Relaxed surfaces of Ni3Cu13 (C2/m)

Miller indices refer to the conventional cell with roughly a = 8.7 Å, b = 5.0 Å, c = 8.7 Å, beta = 109.5°. A slab's termination, or an adsorbate's site, needn't be the most stable one. Unless it was free, the lattice is the bulk crystal's, which may come from another functional.

A (001) slab (26 Cu and 6 Ni atoms), relaxed in r2SCAN with the first 16 atoms held:
32
Lattice="5.0128 0 0 2.4769 4.3581 0 0 0 28.4924" pbc="T T F"
Cu 1.334 0.776 11.17
Cu 3.84 0.776 11.17
Cu 2.572 2.955 11.17
Ni 5.079 2.955 11.17
Cu 2.601 1.514 13.222
Cu 5.106 1.517 13.208
Cu 3.842 3.69 13.208
Ni 6.339 3.689 13.209
Cu 0.128 0.075 15.27
Cu 2.635 0.075 15.27
Cu 1.367 2.254 15.27
Cu 3.873 2.254 15.27
Ni 1.407 0.819 17.331
Cu 3.905 0.818 17.332
Cu 2.641 2.991 17.332
Cu 5.145 2.994 17.318
Cu 2.552 1.485 7.108
Cu 5.053 1.487 7.105
Cu 3.789 3.658 7.105
Cu 6.295 3.663 7.077
Cu 0.067 0.039 9.122
Cu 2.576 0.032 9.135
Cu 1.301 2.224 9.135
Ni 3.82 2.223 9.132
Cu 5.178 1.548 19.365
Ni 2.667 1.552 19.367
Cu 3.905 3.737 19.365
Cu 6.411 3.73 19.378
Ni 3.91 2.275 21.33
Cu 0.175 0.102 21.433
Cu 2.679 0.105 21.403
Cu 1.415 2.278 21.403

A (001) slab (26 Cu and 6 Ni atoms), relaxed in r2SCAN with the first 16 atoms held:
32
Lattice="5.0128 0 0 2.4769 4.3581 0 0 0 28.5018" pbc="T T F"
Cu 2.539 1.478 11.17
Cu 5.046 1.478 11.17
Cu 3.778 3.657 11.17
Cu 6.284 3.657 11.17
Cu 0.067 0.039 13.218
Cu 2.575 0.035 13.232
Cu 1.303 2.221 13.232
Ni 3.818 2.222 13.231
Cu 1.334 0.776 15.27
Cu 3.84 0.776 15.27
Cu 2.572 2.955 15.27
Ni 5.079 2.955 15.27
Cu 2.601 1.514 17.322
Cu 5.106 1.517 17.308
Cu 3.842 3.69 17.308
Ni 6.339 3.689 17.309
Cu 2.522 0.013 7.08
Cu 1.258 2.186 7.08
Cu 3.762 2.189 7.054
Ni 0.028 0.016 7.158
Ni 1.263 0.735 9.112
Cu 3.773 0.74 9.116
Cu 2.508 2.914 9.116
Cu 5.015 2.918 9.113
Cu 0.123 0.071 19.361
Cu 2.636 0.069 19.363
Cu 1.362 2.258 19.363
Cu 3.869 2.251 19.382
Ni 1.386 0.807 21.343
Cu 3.893 0.803 21.425
Cu 2.622 2.988 21.425
Cu 5.132 2.986 21.427

A (100) slab (39 Cu and 9 Ni atoms), relaxed in r2SCAN with the first 16 atoms held:
48
Lattice="5.0422 0 0 0 8.6615 0 0 0 24.4145" pbc="T T F"
Cu 1.264 0.76 11.172
Cu 3.778 0.76 11.172
Cu 0 2.935 11.178
Cu 2.521 2.935 11.178
Cu 1.264 5.111 11.184
Cu 3.778 5.111 11.184
Cu 0 7.266 11.178
Ni 2.521 7.266 11.178
Cu 0 0.075 13.227
Ni 2.521 0.065 13.215
Cu 1.261 2.238 13.229
Cu 3.782 2.238 13.229
Ni 0 4.41 13.243
Cu 2.521 4.4 13.231
Cu 1.261 6.569 13.229
Cu 3.782 6.569 13.229
Cu 2.521 0.023 7.074
Cu 1.251 2.173 7.092
Cu 3.791 2.173 7.092
Cu 0 4.355 7.075
Cu 2.521 4.362 7.105
Cu 1.259 6.534 7.107
Cu 3.783 6.534 7.107
Ni 0 0.029 7.178
Ni 0 1.471 9.124
Cu 2.521 1.477 9.124
Cu 1.259 3.64 9.126
Cu 3.783 3.64 9.126
Cu 0 5.804 9.128
Ni 2.521 5.812 9.138
Cu 1.267 7.968 9.142
Cu 3.775 7.968 9.142
Cu 0 1.53 15.292
Cu 2.521 1.525 15.271
Cu 1.251 3.71 15.276
Cu 3.791 3.71 15.276
Ni 0 5.865 15.275
Cu 2.521 5.863 15.285
Cu 1.264 8.022 15.267
Cu 3.779 8.022 15.267
Ni 2.521 2.981 17.247
Ni 0 7.304 17.235
Cu 1.262 0.814 17.33
Cu 3.78 0.814 17.33
Cu 0 2.98 17.338
Cu 1.255 5.151 17.314
Cu 3.787 5.151 17.314
Cu 2.521 7.318 17.337

A (11-1) slab (39 Cu and 9 Ni atoms), relaxed in r2SCAN with the first 16 atoms held:
48
Lattice="5.0128 0 0 0.0659 8.7163 0 0 0 24.3972" pbc="T T F"
Cu 0.027 1.43 11.182
Cu 2.535 1.442 11.174
Cu 1.301 3.619 11.176
Cu 3.807 3.619 11.176
Cu 0.067 5.797 11.178
Cu 2.575 5.809 11.17
Cu 1.334 7.978 11.176
Cu 3.84 7.978 11.176
Ni 0 0 13.226
Cu 2.506 0 13.226
Ni 1.26 2.167 13.224
Cu 3.776 2.167 13.226
Cu 0.033 4.358 13.226
Cu 2.539 4.358 13.226
Cu 1.303 6.55 13.226
Ni 3.818 6.549 13.227
Cu 3.82 2.147 7.104
Cu 1.314 2.151 7.078
Cu 0.083 4.335 7.109
Cu 2.583 4.329 7.098
Cu 1.352 6.51 7.124
Cu 3.852 6.513 7.096
Cu 0.107 8.696 7.099
Cu 2.618 8.685 7.121
Cu 1.292 0.697 9.131
Ni 3.792 0.699 9.129
Cu 0.055 2.883 9.132
Cu 2.56 2.886 9.127
Ni 1.331 5.074 9.13
Cu 3.829 5.077 9.131
Cu 0.087 7.246 9.133
Ni 2.596 7.246 9.127
Cu 1.24 0.738 15.258
Cu 3.755 0.733 15.276
Cu 2.504 2.908 15.262
Cu 5.023 2.914 15.271
Cu 1.281 5.094 15.292
Cu 3.787 5.099 15.275
Cu 2.557 7.269 15.278
Cu 5.057 7.281 15.271
Ni 3.748 3.628 17.247
Ni 2.49 1.467 17.253
Cu 5.001 1.468 17.332
Cu 1.254 3.63 17.332
Cu 2.53 5.83 17.336
Cu 5.033 5.83 17.33
Ni 1.306 8.028 17.253
Cu 3.801 8.021 17.337

A (110) slab (39 Cu and 9 Ni atoms), relaxed in r2SCAN with the first 16 atoms held:
48
Lattice="5.0128 0 0 -2.411 8.3192 0 0 0 25.9541" pbc="T T F"
Cu 0.003 3.057 11.366
Cu 2.51 3.057 11.366
Cu -1.202 7.217 11.366
Cu 1.304 7.217 11.366
Cu -0.032 0.782 12.44
Cu 2.476 0.796 12.439
Cu -1.233 4.964 12.446
Ni 1.282 4.963 12.447
Cu 1.242 2.69 13.514
Cu 3.748 2.69 13.514
Cu 0.036 6.849 13.514
Ni 2.543 6.849 13.514
Ni 1.201 0.416 14.58
Cu 3.717 0.415 14.581
Cu 0.007 4.583 14.588
Cu 2.516 4.598 14.587
Cu 0.023 3.847 7.172
Cu 2.539 3.84 7.174
Cu -1.166 7.921 7.177
Cu 1.33 7.967 7.159
Cu -0.005 1.544 8.09
Cu 2.494 1.528 8.109
Cu 1.285 5.727 8.108
Ni -1.209 5.695 8.187
Cu 1.268 3.413 9.218
Cu 3.777 3.398 9.228
Ni 0.065 7.576 9.22
Cu 2.567 7.581 9.228
Cu 1.237 1.154 10.28
Ni 3.734 1.15 10.282
Cu 0.041 5.329 10.298
Cu 2.535 5.315 10.292
Cu -0.021 2.319 15.675
Cu 2.484 2.324 15.672
Cu -1.232 6.481 15.659
Cu 1.282 6.485 15.669
Cu 2.434 0.074 16.71
Cu 4.961 0.076 16.722
Cu 1.249 4.23 16.731
Ni 3.759 4.228 16.735
Ni 0.023 6.114 17.786
Cu 1.219 1.929 17.893
Cu 3.73 1.924 17.878
Cu 2.536 6.081 17.852
Ni 1.261 7.949 18.713
Cu 2.493 3.829 18.784
Cu -0.032 3.876 18.772
Cu -1.23 7.953 18.788
